Relaxed structures from a DFT study of an O vacancy holding one H in amorphous In-Zn oxide (In:Zn = 1:2)

They can include metastable forms and reference structures, such as a clean host or a free molecule. Learned potentials proposed many of the starting structures, and made any amorphous part.

A periodic cell (HIn24O83Zn48, charge +1), relaxed in r2SCAN:
156
Lattice="12.4766 0 0 0 12.4766 0 0 0 12.4766" pbc="T T T"
O 9.563 9.046 0.123
O 8.717 0.559 0.211
O 9.205 5.617 0.164
O 2.732 9.817 0.24
O 11.236 11.398 0.191
In 0.825 10.629 0.47
In 6.576 12.463 0.596
O 11.946 6.711 0.663
O 11.514 2.234 0.841
In 7.323 9.192 0.806
Zn 9.346 2.205 1.207
O 5.209 9.273 1.226
O 1.541 4.413 1.261
In 7.373 5.51 1.262
Zn 10.933 8.386 1.361
O 4.485 12.212 1.356
Zn 10.503 5.765 1.529
O 4.421 3.024 1.615
In 9.688 11.61 1.559
In 3.515 5.028 1.668
O 2.91 7.089 1.729
O 0.214 9.072 1.762
Zn 3.744 10.46 1.827
Zn 0.932 7.128 1.895
O 8.122 3.61 1.959
O 5.468 5.797 1.958
O 7.803 10.883 1.991
In 0.011 3.503 2.176
Zn 6.184 2.947 2.539
O 6.709 1.05 2.575
In 4.968 7.712 2.583
O 0.894 11.675 2.586
O 9.905 0.985 2.696
O 7.119 8.134 2.806
O 10.885 4.522 2.942
O 10.312 7.338 2.883
Zn 3.076 2.396 3.08
Zn 5.202 0.036 3.274
In 11.875 0.49 3.298
O 0.973 2.061 3.305
O 10.786 10.979 3.381
Zn 0.034 9.97 3.463
O 3.207 9.977 3.64
Zn 8.945 4.051 3.707
O 3.128 4.273 3.715
Zn 7.246 9.975 3.674
Zn 8.189 0.998 3.779
O 0.817 6.816 3.81
Zn 8.63 7.484 3.871
O 3.569 0.773 4.037
Zn 2.257 11.742 3.975
O 6.328 4.006 4.13
O 4.157 7.026 4.356
Zn 4.795 5.007 4.548
Zn 1.734 5.273 4.548
In 11.293 6.161 4.471
Zn 2.312 8.223 4.455
O 5.942 11.084 4.5
O 9.088 5.744 4.704
O 8.676 2.589 4.927
O 8.547 9.166 4.928
Zn 9.657 10.778 4.964
Zn 0.684 2.551 5.203
O 0.717 9.402 5.157
Zn 4.448 10.151 5.247
O 11.72 1.121 5.333
O 0.006 4.414 5.273
O 8.509 12.323 5.334
Zn 6.793 2.977 5.678
Zn 9.831 1.365 5.838
O 1.746 12.051 5.907
O 5.809 1.39 6.047
In 3.761 0.964 6.176
O 2.325 5.998 6.246
O 2.297 2.559 6.295
Zn 4.317 6.906 6.338
O 3.386 8.9 6.267
O 11.417 7.135 6.382
Zn 11.604 9.048 6.396
Zn 8.495 5.28 6.465
In 6.674 12.025 6.534
Zn 12.289 12.123 6.51
O 4.741 4.932 6.615
Zn 7.72 8.757 6.622
O 10.837 10.811 6.585
O 4.518 11.491 6.799
In 1.889 10.219 6.946
Zn 11.773 4.223 7.037
Zn 2.949 4.28 7.018
O 5.921 7.92 7.152
O 7.355 3.931 7.311
In 1.014 7.017 7.39
O 8.595 7.096 7.361
O 7.862 10.511 7.519
O 9.98 4.46 7.587
O 9.738 1.095 7.757
Zn 1.464 1.493 7.844
O 0.458 8.95 7.929
Zn 9.535 11.551 7.895
Zn 8.838 2.9 8.113
O 0.05 2.803 8.177
Zn 4.351 8.719 8.164
Zn 5.688 4.354 8.265
O 0.265 0.019 8.425
O 3.284 1.069 8.358
O 12.324 5.718 8.516
In 10.322 6.477 8.453
O 2.829 7.551 8.565
Zn 11.343 1.369 8.821
In 7.032 7.091 8.804
O 6.43 12.386 8.837
O 2.637 4.344 9.013
O 2.456 10.545 8.962
In 4.305 11.739 8.955
Zn 0.721 4.192 9.354
O 5.262 9.812 9.418
Zn 3.447 2.575 9.544
O 5.468 5.947 9.513
O 5.312 3.059 9.656
Zn 1.446 8.822 9.724
In 7.29 10.532 9.666
O 8.596 5.775 9.821
Zn 6.471 1.504 9.875
O 8.324 2.315 9.911
O 7.974 8.563 9.935
O 9.409 11.332 9.923
In 3.316 6.177 10.045
Zn 1.152 11.64 9.987
O 10.831 7.626 10.284
O 11.065 1.472 10.699
Zn 9.231 0.723 10.812
O 0.25 10.011 10.834
In 8.282 4.1 11.006
O 1.579 7.231 10.953
In 10.669 9.964 10.961
O 4.148 11.816 11.006
O 0.127 4.428 11.164
Zn 12.288 6.519 11.243
In 8.984 7.302 11.333
O 4.306 7.758 11.32
O 2.98 2.292 11.458
Zn 5.65 6.378 11.532
In 4.654 9.861 11.532
Zn 11.215 3.217 11.581
O 6.161 1.541 11.811
O 6.735 10.661 11.799
O 1.331 12.417 11.846
In 4.929 3.185 11.936
Zn 1.888 3.846 11.931
O 3.641 4.983 11.871
H 9.6 3.266 12.042
O 6.537 4.596 11.991
Zn 3.259 0.463 12.241
Zn 12.075 0.701 12.185
O 7.138 7.291 12.455
Zn 2.693 7.856 12.452

A periodic cell (HIn24O83Zn48, charge +1), relaxed in HSE06:
156
Lattice="12.4766 0 0 0 12.4766 0 0 0 12.4766" pbc="T T T"
O 9.567 9.035 0.105
O 8.708 0.563 0.219
O 9.2 5.644 0.178
O 2.721 9.817 0.238
O 11.221 11.396 0.21
In 0.82 10.628 0.462
In 6.571 12.463 0.599
O 11.962 6.708 0.669
O 11.495 2.252 0.829
In 7.305 9.185 0.8
Zn 9.342 2.209 1.21
In 7.373 5.501 1.237
O 5.199 9.242 1.227
O 1.565 4.347 1.272
Zn 10.938 8.379 1.353
O 4.499 12.192 1.36
Zn 10.508 5.777 1.534
O 4.427 3.031 1.608
In 9.679 11.625 1.571
In 3.517 5.021 1.664
O 2.909 7.068 1.714
O 0.211 9.087 1.75
Zn 3.747 10.44 1.823
O 5.475 5.787 1.931
Zn 0.935 7.149 1.909
O 8.129 3.627 1.962
O 7.813 10.864 1.974
In 0.005 3.49 2.164
Zn 6.189 2.947 2.537
O 6.713 1.045 2.572
In 4.986 7.683 2.575
O 0.878 11.687 2.603
O 9.916 0.983 2.697
O 7.121 8.127 2.797
O 10.908 4.528 2.936
O 10.328 7.343 2.89
Zn 3.067 2.406 3.08
Zn 5.2 0.036 3.273
In 11.864 0.482 3.321
O 0.943 2.059 3.304
O 10.771 10.985 3.386
Zn 0.024 9.982 3.454
O 3.203 10.001 3.646
Zn 8.962 4.051 3.712
O 3.123 4.281 3.707
Zn 7.24 9.967 3.662
Zn 8.19 0.999 3.783
O 0.815 6.825 3.813
Zn 8.645 7.495 3.87
O 3.57 0.785 4.047
Zn 2.248 11.758 3.989
O 6.313 3.992 4.134
O 4.173 7.036 4.348
Zn 1.728 5.282 4.545
In 11.301 6.162 4.469
Zn 2.323 8.24 4.462
O 5.949 11.083 4.501
Zn 4.784 4.991 4.561
O 9.102 5.745 4.703
O 8.683 2.585 4.925
O 8.532 9.167 4.932
Zn 9.649 10.775 4.978
Zn 0.68 2.552 5.202
O 0.72 9.416 5.151
Zn 4.442 10.166 5.242
O 11.718 1.108 5.341
O 0.001 4.412 5.272
O 8.501 12.322 5.341
Zn 6.798 2.974 5.678
Zn 9.826 1.352 5.845
O 1.74 12.038 5.928
O 5.815 1.382 6.062
In 3.775 0.97 6.18
O 2.317 5.998 6.242
O 2.307 2.551 6.286
Zn 4.319 6.908 6.337
O 3.391 8.905 6.267
O 11.428 7.127 6.372
Zn 11.626 9.041 6.392
Zn 8.515 5.293 6.474
In 6.667 12.02 6.536
Zn 12.28 12.107 6.519
O 4.734 4.934 6.617
Zn 7.726 8.76 6.636
O 10.828 10.796 6.597
O 4.519 11.501 6.799
In 1.901 10.21 6.944
Zn 11.771 4.239 7.042
Zn 2.943 4.284 7.019
O 5.927 7.916 7.169
O 7.358 3.941 7.303
In 1.018 7.01 7.389
O 8.605 7.101 7.385
O 7.849 10.523 7.527
O 9.983 4.469 7.61
O 9.74 1.1 7.765
Zn 1.471 1.478 7.825
O 0.48 8.939 7.916
Zn 9.527 11.551 7.906
Zn 8.829 2.905 8.116
O 0.065 2.807 8.164
Zn 4.356 8.717 8.173
Zn 5.696 4.364 8.265
O 0.266 0.023 8.426
O 3.291 1.069 8.355
O 12.326 5.723 8.503
In 10.322 6.47 8.469
O 2.841 7.53 8.55
Zn 11.357 1.381 8.816
In 7.037 7.098 8.812
O 6.417 12.378 8.851
O 2.646 4.348 9.016
O 2.451 10.541 8.953
In 4.3 11.737 8.952
Zn 0.73 4.201 9.337
O 5.256 9.823 9.422
Zn 3.461 2.578 9.543
O 5.478 5.959 9.514
O 5.319 3.067 9.659
Zn 1.435 8.823 9.72
In 7.275 10.53 9.67
O 8.587 5.779 9.831
Zn 6.464 1.506 9.88
O 8.314 2.324 9.917
O 7.96 8.568 9.94
O 9.396 11.325 9.937
In 3.323 6.182 10.038
Zn 1.144 11.631 9.985
O 10.822 7.596 10.282
O 11.065 1.467 10.694
Zn 9.23 0.732 10.818
O 0.22 10.015 10.835
O 1.586 7.236 10.939
In 8.276 4.108 10.993
In 10.651 9.988 10.985
O 4.117 11.794 10.993
O 0.15 4.423 11.153
Zn 12.297 6.52 11.248
In 8.979 7.305 11.329
O 4.309 7.771 11.301
O 2.998 2.291 11.455
Zn 5.644 6.376 11.532
In 4.647 9.864 11.528
Zn 11.234 3.216 11.561
O 6.129 1.521 11.814
O 6.716 10.657 11.806
In 4.933 3.184 11.936
Zn 1.905 3.847 11.927
O 3.654 4.989 11.863
O 1.314 12.41 11.856
H 9.604 3.311 12.005
O 6.544 4.582 11.983
Zn 3.259 0.458 12.227
Zn 12.055 0.696 12.195
O 7.137 7.293 12.448
Zn 2.712 7.854 12.443

A periodic cell (HIn24O83Zn48, charge -1), relaxed in r2SCAN:
156
Lattice="12.4766 0 0 0 12.4766 0 0 0 12.4766" pbc="T T T"
O 9.549 9.154 0.124
O 8.72 0.59 0.234
O 2.69 9.827 0.275
O 11.246 11.539 0.256
In 0.776 10.64 0.565
In 6.594 12.468 0.619
O 11.435 2.439 0.687
O 11.987 6.309 0.787
In 7.318 9.2 0.794
Zn 10.444 5.039 0.947
O 9.249 6.52 0.953
Zn 9.403 2.269 1.161
O 5.193 9.285 1.237
In 7.373 5.676 1.33
O 4.496 12.226 1.343
O 1.854 3.753 1.404
Zn 10.751 7.927 1.358
O 4.562 3.044 1.59
O 0.043 8.947 1.605
In 9.664 11.634 1.597
In 3.571 5.001 1.656
O 2.879 7.019 1.69
Zn 3.736 10.495 1.822
O 8.156 3.703 1.936
Zn 0.907 7.147 1.887
O 5.468 5.846 2.023
O 7.762 10.913 1.982
In 12.475 3.496 2.171
Zn 6.272 3.008 2.53
O 0.883 11.655 2.517
O 6.726 1.076 2.591
In 4.94 7.755 2.606
O 9.954 1.029 2.677
O 7.166 8.15 2.771
Zn 2.961 2.422 2.917
O 10.877 4.59 2.852
Zn 5.17 0.126 3.273
O 0.85 2.004 3.329
O 10.632 7.917 3.337
In 11.876 0.382 3.36
O 10.711 10.987 3.42
Zn 12.028 9.476 3.462
O 3.221 9.939 3.626
Zn 8.959 4.118 3.69
O 3.195 4.266 3.721
Zn 7.19 9.995 3.662
Zn 8.236 1.053 3.762
O 0.916 6.818 3.798
Zn 8.754 7.631 3.853
O 3.477 0.782 3.961
Zn 2.164 11.652 3.952
O 6.417 4.058 4.141
In 11.343 6.181 4.391
O 4.187 7.043 4.373
Zn 2.259 8.265 4.449
Zn 4.847 5.016 4.528
Zn 1.794 5.257 4.546
O 5.9 11.123 4.477
O 9.114 5.84 4.619
O 8.708 2.636 4.908
O 8.436 9.229 4.986
Zn 9.594 10.798 5.021
O 0.654 9.427 5.102
Zn 0.658 2.516 5.208
O 0.037 4.4 5.193
Zn 4.425 10.164 5.246
O 8.487 12.378 5.344
O 11.692 1.079 5.383
Zn 6.815 2.998 5.689
Zn 9.819 1.42 5.875
O 1.726 12.027 5.895
O 5.79 1.409 5.988
In 3.735 0.964 6.098
O 2.293 2.552 6.272
O 2.35 5.987 6.256
Zn 4.319 6.888 6.34
O 11.508 7.099 6.298
O 3.361 8.909 6.27
Zn 8.532 5.345 6.395
Zn 11.552 9.002 6.391
In 6.655 12.042 6.517
Zn 12.262 12.089 6.545
O 4.764 4.915 6.597
O 10.802 10.781 6.619
Zn 7.747 8.724 6.708
O 4.508 11.509 6.773
In 1.839 10.197 6.944
Zn 2.973 4.262 7.004
Zn 11.821 4.256 6.978
O 5.926 7.89 7.189
O 7.384 3.98 7.298
In 0.976 7.006 7.345
O 9.984 4.428 7.438
O 8.649 7.049 7.455
O 7.853 10.534 7.526
O 9.721 1.118 7.783
Zn 1.478 1.47 7.833
O 0.417 8.942 7.926
Zn 9.517 11.583 7.917
O 0.072 2.791 8.111
Zn 8.853 2.975 8.185
Zn 4.325 8.672 8.18
O 3.304 1.071 8.32
Zn 5.724 4.387 8.262
O 0.263 0.016 8.441
O 12.352 5.647 8.447
O 2.774 7.55 8.574
In 10.266 6.168 8.707
Zn 11.35 1.402 8.818
O 6.397 12.395 8.814
In 7.044 7.072 8.861
In 4.277 11.724 8.931
O 2.677 4.32 8.992
O 2.415 10.543 8.956
Zn 0.746 4.151 9.334
O 5.251 9.801 9.395
Zn 3.523 2.571 9.508
O 5.408 5.968 9.491
O 5.373 3.082 9.645
Zn 1.348 8.813 9.729
In 7.269 10.547 9.663
Zn 6.513 1.517 9.845
H 10.598 4.161 9.923
O 8.026 8.603 9.898
O 9.362 11.405 9.945
O 8.332 2.347 9.956
O 8.468 5.761 9.985
Zn 1.147 11.646 10.029
In 3.259 6.167 10.052
O 10.849 7.301 10.434
O 11.086 1.46 10.697
Zn 9.238 0.779 10.835
O 0.182 10.04 10.849
O 1.545 7.252 10.974
O 4.088 11.752 10.978
In 10.633 10.196 11.114
O 0.419 4.367 11.203
Zn 11.173 3.385 11.27
In 8.531 4.018 11.255
Zn 12.349 6.368 11.34
O 4.267 7.75 11.315
O 3.154 2.218 11.415
In 8.958 7.369 11.38
Zn 5.615 6.306 11.497
In 4.64 9.831 11.521
O 6.177 1.476 11.769
O 6.707 10.664 11.79
In 5.058 3.191 11.931
O 3.699 4.971 11.875
O 1.323 12.436 11.876
Zn 2.019 3.668 11.958
O 6.639 4.631 12.057
Zn 3.287 0.43 12.242
Zn 12.122 0.842 12.224
O 7.035 7.349 12.339
Zn 2.67 7.879 12.456

A periodic cell (HIn24O83Zn48, charge -1), relaxed in HSE06:
156
Lattice="12.4766 0 0 0 12.4766 0 0 0 12.4766" pbc="T T T"
O 9.549 9.143 0.095
O 8.706 0.593 0.238
O 2.679 9.823 0.272
O 11.227 11.542 0.28
In 0.774 10.648 0.571
In 6.584 12.461 0.621
O 11.448 2.434 0.708
O 12.003 6.331 0.789
In 7.309 9.189 0.785
O 9.248 6.514 0.92
Zn 10.467 5.064 0.971
Zn 9.409 2.273 1.157
O 5.188 9.251 1.25
In 7.392 5.658 1.282
Zn 10.757 7.929 1.334
O 1.844 3.796 1.41
O 4.505 12.199 1.351
O 4.56 3.049 1.583
O 0.044 8.967 1.602
In 9.642 11.66 1.607
In 3.583 4.999 1.658
O 2.89 7.007 1.688
Zn 3.735 10.463 1.818
O 8.171 3.718 1.932
O 5.489 5.838 1.938
Zn 0.919 7.168 1.894
O 7.761 10.901 1.963
In 0.009 3.483 2.175
Zn 6.277 2.999 2.516
O 0.856 11.679 2.519
O 6.723 1.065 2.589
In 4.986 7.712 2.603
O 9.949 1.036 2.679
O 7.19 8.15 2.749
Zn 2.978 2.441 2.947
O 10.912 4.596 2.854
Zn 5.168 0.108 3.274
O 0.848 2.001 3.327
O 10.635 7.904 3.315
In 11.856 0.391 3.359
Zn 11.971 9.502 3.437
O 10.669 11.01 3.419
O 3.183 9.974 3.629
Zn 8.941 4.119 3.703
O 3.212 4.285 3.716
Zn 7.19 9.983 3.651
Zn 8.227 1.055 3.772
O 0.943 6.878 3.813
Zn 8.762 7.629 3.852
O 3.485 0.787 3.978
Zn 2.139 11.688 3.96
O 6.432 4.019 4.138
In 11.359 6.189 4.377
O 4.385 6.983 4.387
Zn 4.891 5.011 4.543
Zn 1.824 5.304 4.54
Zn 2.136 8.402 4.45
O 5.894 11.099 4.481
O 9.132 5.839 4.619
O 8.717 2.626 4.914
O 8.426 9.221 4.99
Zn 9.577 10.799 5.042
O 0.577 9.535 5.093
Zn 0.669 2.522 5.201
O 0.063 4.413 5.175
Zn 4.404 10.155 5.239
O 11.696 1.069 5.374
O 8.467 12.376 5.355
Zn 6.819 2.979 5.702
Zn 9.821 1.401 5.877
O 1.732 12.028 5.926
O 5.788 1.387 6.012
In 3.743 0.954 6.111
O 3.297 8.891 6.214
O 2.308 2.537 6.266
O 2.364 5.984 6.264
Zn 4.313 6.883 6.338
O 11.56 7.109 6.253
Zn 8.549 5.353 6.403
Zn 11.563 9.009 6.401
In 6.639 12.023 6.521
Zn 12.247 12.07 6.538
O 4.769 4.896 6.612
O 10.776 10.778 6.64
Zn 7.749 8.72 6.721
O 4.498 11.491 6.782
Zn 2.979 4.255 7.007
Zn 11.834 4.275 6.962
In 1.859 10.213 6.97
O 5.918 7.899 7.216
O 7.391 3.978 7.298
In 0.989 7.005 7.336
O 9.994 4.421 7.428
O 8.656 7.039 7.477
O 7.835 10.54 7.534
O 9.73 1.122 7.788
Zn 1.479 1.45 7.81
O 0.447 8.938 7.911
Zn 9.5 11.589 7.934
O 0.087 2.795 8.091
Zn 8.853 2.971 8.182
Zn 4.338 8.656 8.212
O 3.304 1.064 8.327
Zn 5.73 4.381 8.271
O 0.259 0.014 8.437
O 12.355 5.656 8.422
O 2.79 7.539 8.564
In 10.258 6.098 8.749
Zn 11.366 1.418 8.814
O 6.385 12.385 8.828
In 7.049 7.067 8.864
In 4.275 11.727 8.941
O 2.679 4.323 9
O 2.416 10.541 8.969
Zn 0.744 4.164 9.317
O 5.242 9.817 9.407
Zn 3.518 2.569 9.519
O 5.417 5.974 9.495
O 5.364 3.076 9.655
Zn 1.331 8.811 9.735
In 7.253 10.54 9.667
Zn 6.502 1.514 9.859
H 10.593 4.16 9.88
O 8.008 8.603 9.892
O 8.321 2.347 9.958
O 8.453 5.755 9.992
In 3.27 6.168 10.043
O 9.341 11.403 9.962
Zn 1.128 11.637 10.03
O 10.84 7.242 10.435
O 11.084 1.459 10.696
Zn 9.234 0.79 10.838
O 0.146 10.045 10.849
O 1.56 7.249 10.965
O 4.077 11.741 10.98
In 10.616 10.24 11.141
In 8.53 4.015 11.242
O 0.41 4.355 11.19
Zn 11.169 3.377 11.27
Zn 12.364 6.36 11.342
O 4.276 7.765 11.296
O 3.147 2.227 11.429
In 8.959 7.376 11.361
Zn 5.612 6.302 11.505
In 4.635 9.835 11.523
O 6.148 1.463 11.782
O 6.691 10.653 11.797
In 5.052 3.19 11.93
O 3.709 4.979 11.868
O 1.31 12.424 11.884
Zn 2.022 3.693 11.967
O 6.648 4.606 12.039
Zn 3.283 0.428 12.235
Zn 12.11 0.839 12.232
O 7.046 7.349 12.322
Zn 2.698 7.871 12.452

A periodic cell (HIn24O83Zn48, charge +1), relaxed in r2SCAN:
156
Lattice="12.4766 0 0 0 12.4766 0 0 0 12.4766" pbc="T T T"
H 9.645 4.96 0.018
O 9.568 9.042 0.125
O 8.694 0.555 0.197
O 2.728 9.808 0.243
O 11.234 11.43 0.19
O 9.349 5.809 0.439
In 0.838 10.679 0.487
In 6.567 12.437 0.591
O 11.37 2.328 0.743
O 12.024 6.786 0.693
In 7.321 9.162 0.805
Zn 9.332 2.196 1.174
O 5.216 9.251 1.237
O 1.561 4.337 1.256
In 7.339 5.442 1.254
Zn 10.955 8.466 1.372
O 4.483 12.189 1.357
O 4.431 3.013 1.603
In 9.68 11.618 1.555
In 3.505 5.012 1.654
O 2.93 7.081 1.732
Zn 10.731 5.927 1.785
O 0.234 9.126 1.786
Zn 3.745 10.435 1.833
O 8.156 3.61 1.945
O 5.454 5.784 1.926
Zn 0.985 7.233 1.949
O 7.801 10.868 1.979
In 12.446 3.473 2.097
Zn 6.171 2.92 2.544
O 6.708 1.037 2.566
In 4.979 7.691 2.592
O 0.895 11.688 2.6
O 9.911 0.988 2.684
O 7.146 8.107 2.796
O 10.932 4.512 3.025
O 10.423 7.473 3.008
Zn 3.049 2.393 3.054
Zn 5.193 0.029 3.269
In 11.866 0.477 3.318
O 0.934 2.069 3.275
O 10.776 10.979 3.383
Zn 0.028 9.982 3.5
O 3.194 9.965 3.646
Zn 8.982 4.048 3.703
O 3.131 4.262 3.709
Zn 7.242 9.962 3.663
Zn 8.19 0.991 3.766
O 0.845 6.827 3.848
Zn 8.663 7.494 3.881
O 3.558 0.777 4.024
Zn 2.258 11.737 3.985
O 6.348 4.011 4.105
O 4.182 7.002 4.364
Zn 4.799 4.983 4.544
Zn 2.312 8.219 4.504
O 5.934 11.07 4.486
Zn 1.761 5.271 4.562
In 11.335 6.171 4.579
O 9.12 5.749 4.698
O 8.679 2.584 4.912
O 8.528 9.166 4.935
Zn 9.649 10.764 4.967
Zn 0.678 2.569 5.178
O 0.703 9.404 5.188
Zn 4.438 10.143 5.243
O 11.728 1.123 5.338
O 0.037 4.434 5.335
O 8.499 12.315 5.318
Zn 6.79 2.97 5.656
Zn 9.833 1.35 5.813
O 1.739 12.047 5.913
O 5.807 1.38 6.023
In 3.756 0.966 6.165
O 2.285 2.552 6.284
O 2.338 6.008 6.266
Zn 4.325 6.873 6.342
O 3.377 8.89 6.268
Zn 11.604 9.048 6.443
Zn 8.507 5.266 6.454
O 11.417 7.138 6.459
In 6.662 12.008 6.518
Zn 12.282 12.121 6.519
O 4.734 4.889 6.604
Zn 7.719 8.735 6.63
O 10.832 10.806 6.584
O 4.5 11.485 6.778
Zn 2.932 4.269 7.026
In 1.883 10.214 6.957
Zn 11.781 4.194 7.083
O 5.919 7.888 7.15
O 7.354 3.921 7.29
In 1.021 6.997 7.442
O 8.602 7.073 7.358
O 7.856 10.497 7.507
O 9.972 4.427 7.589
O 9.762 1.062 7.721
Zn 1.461 1.474 7.832
Zn 9.526 11.536 7.89
O 0.464 8.941 7.958
Zn 8.824 2.843 8.058
O 0.061 2.781 8.203
Zn 4.354 8.689 8.157
O 3.283 1.06 8.347
Zn 5.686 4.323 8.253
O 0.259 0.005 8.434
O 12.321 5.688 8.547
In 10.313 6.435 8.485
O 2.831 7.546 8.588
Zn 11.337 1.357 8.825
In 7.033 7.042 8.791
O 6.391 12.341 8.806
In 4.281 11.715 8.942
O 2.619 4.337 9.017
O 2.44 10.544 8.97
Zn 0.706 4.159 9.405
O 5.241 9.793 9.411
Zn 3.429 2.567 9.538
O 5.453 5.919 9.499
O 5.296 3.043 9.646
In 7.268 10.512 9.648
Zn 1.448 8.822 9.749
O 8.248 2.16 9.8
Zn 6.395 1.45 9.852
O 8.578 5.778 9.855
O 7.937 8.549 9.917
O 9.4 11.297 9.916
Zn 1.154 11.651 10.004
In 3.318 6.16 10.057
O 10.843 7.598 10.311
O 11.002 1.5 10.684
Zn 9.2 0.677 10.785
In 8.407 3.92 10.917
O 0.264 10.021 10.86
O 1.588 7.221 10.962
In 10.688 9.984 10.976
O 4.115 11.789 10.997
O 0.105 4.399 11.205
Zn 12.31 6.473 11.271
In 8.978 7.33 11.295
O 4.34 7.73 11.338
O 3.001 2.284 11.452
Zn 10.96 3.326 11.485
Zn 5.691 6.333 11.5
In 4.647 9.843 11.527
O 6.109 1.488 11.791
O 6.727 10.629 11.793
In 4.962 3.19 11.917
Zn 1.875 3.803 11.917
O 6.645 4.549 11.931
O 3.667 4.967 11.871
O 1.307 12.465 11.858
Zn 12.04 0.77 12.149
Zn 3.278 0.469 12.236
O 7.19 7.23 12.464
Zn 2.71 7.844 12.45

A periodic cell (HIn24O83Zn48, charge +1), relaxed in HSE06:
156
Lattice="12.4766 0 0 0 12.4766 0 0 0 12.4766" pbc="T T T"
H 9.639 4.992 0.021
O 9.592 9.039 0.082
O 8.681 0.563 0.216
O 2.719 9.807 0.246
O 11.222 11.464 0.244
O 9.347 5.832 0.438
In 0.842 10.687 0.498
In 6.562 12.437 0.594
O 11.367 2.352 0.746
O 12.045 6.762 0.71
In 7.306 9.153 0.792
Zn 9.332 2.212 1.18
In 7.343 5.447 1.219
O 5.211 9.221 1.238
O 1.596 4.256 1.274
Zn 10.969 8.442 1.342
O 4.5 12.168 1.361
O 4.442 3.02 1.591
In 3.513 5.005 1.642
In 9.661 11.652 1.594
O 2.931 7.06 1.719
Zn 10.721 5.93 1.788
O 0.229 9.14 1.774
Zn 3.752 10.415 1.831
O 8.16 3.639 1.945
O 5.465 5.778 1.896
Zn 0.991 7.247 1.964
O 7.809 10.845 1.96
In 12.447 3.47 2.102
Zn 6.178 2.925 2.537
O 6.713 1.035 2.566
In 4.996 7.662 2.583
O 0.877 11.696 2.619
O 9.919 1.005 2.697
O 7.154 8.098 2.776
Zn 3.043 2.404 3.049
O 10.952 4.518 3.02
O 10.438 7.478 3.004
Zn 5.192 0.031 3.272
In 11.857 0.476 3.34
O 0.908 2.062 3.277
O 10.757 10.998 3.397
Zn 0.005 9.989 3.493
Zn 7.231 9.95 3.649
Zn 8.99 4.051 3.71
O 3.133 4.272 3.696
O 3.188 9.987 3.652
Zn 8.184 1.006 3.781
O 0.848 6.844 3.856
Zn 8.681 7.509 3.877
O 3.556 0.787 4.031
Zn 2.246 11.75 4.003
O 6.336 3.997 4.109
O 4.21 7.011 4.357
Zn 2.313 8.241 4.514
O 5.938 11.066 4.487
Zn 4.793 4.974 4.551
Zn 1.76 5.28 4.554
In 11.345 6.173 4.574
O 9.136 5.755 4.692
O 8.685 2.588 4.919
O 8.511 9.169 4.935
Zn 9.635 10.766 4.988
Zn 0.682 2.561 5.179
O 0.696 9.426 5.186
Zn 4.43 10.153 5.242
O 11.726 1.109 5.348
O 0.038 4.427 5.316
O 8.489 12.32 5.33
Zn 6.787 2.97 5.662
Zn 9.831 1.344 5.822
O 1.732 12.035 5.941
O 5.811 1.371 6.034
In 3.769 0.969 6.169
O 2.3 2.542 6.276
O 2.339 6.007 6.255
Zn 4.331 6.871 6.338
O 3.373 8.893 6.27
O 11.429 7.129 6.442
Zn 11.618 9.04 6.446
Zn 8.521 5.279 6.454
In 6.651 12.003 6.519
Zn 12.267 12.102 6.53
O 4.733 4.889 6.603
Zn 7.73 8.738 6.645
O 10.815 10.79 6.603
O 4.499 11.491 6.778
Zn 2.932 4.271 7.027
In 1.888 10.203 6.962
Zn 11.791 4.195 7.072
O 5.924 7.888 7.164
O 7.355 3.934 7.282
In 1.032 6.987 7.433
O 8.616 7.074 7.37
O 7.842 10.512 7.513
O 9.979 4.425 7.591
O 9.762 1.074 7.732
Zn 1.466 1.446 7.812
O 0.482 8.921 7.947
Zn 9.51 11.549 7.899
Zn 8.813 2.854 8.061
O 0.076 2.769 8.182
Zn 4.354 8.676 8.172
O 3.287 1.054 8.345
Zn 5.693 4.338 8.258
O 0.255 -0.001 8.442
O 12.341 5.659 8.489
In 10.322 6.398 8.486
O 2.839 7.517 8.574
Zn 11.35 1.365 8.828
In 7.042 7.047 8.789
O 6.373 12.334 8.817
In 4.271 11.707 8.939
O 2.635 4.334 9.019
O 2.428 10.531 8.969
Zn 0.719 4.156 9.38
O 5.232 9.799 9.415
Zn 3.443 2.564 9.535
O 5.454 5.94 9.493
O 5.3 3.051 9.647
In 7.247 10.512 9.648
O 8.233 2.188 9.809
O 8.534 5.776 9.848
Zn 1.405 8.817 9.753
Zn 6.391 1.455 9.853
O 7.937 8.561 9.901
O 9.364 11.331 9.934
Zn 1.15 11.64 10.008
In 3.32 6.161 10.054
O 10.852 7.442 10.292
O 11.005 1.492 10.688
Zn 9.184 0.724 10.8
In 8.411 3.942 10.915
O 0.207 10.033 10.873
O 1.591 7.225 10.953
O 4.082 11.76 10.984
In 10.654 10.133 11.054
O 0.136 4.376 11.188
Zn 12.32 6.443 11.281
In 8.994 7.342 11.258
O 4.343 7.739 11.326
O 3.021 2.275 11.448
Zn 10.975 3.331 11.474
Zn 5.7 6.339 11.484
In 4.639 9.841 11.523
O 6.074 1.465 11.791
O 6.709 10.623 11.798
In 4.966 3.189 11.911
Zn 1.893 3.791 11.917
O 6.644 4.539 11.924
O 3.67 4.966 11.861
O 1.296 12.456 11.873
Zn 3.29 0.463 12.225
Zn 12.043 0.791 12.168
O 7.209 7.239 12.437
Zn 2.724 7.84 12.443
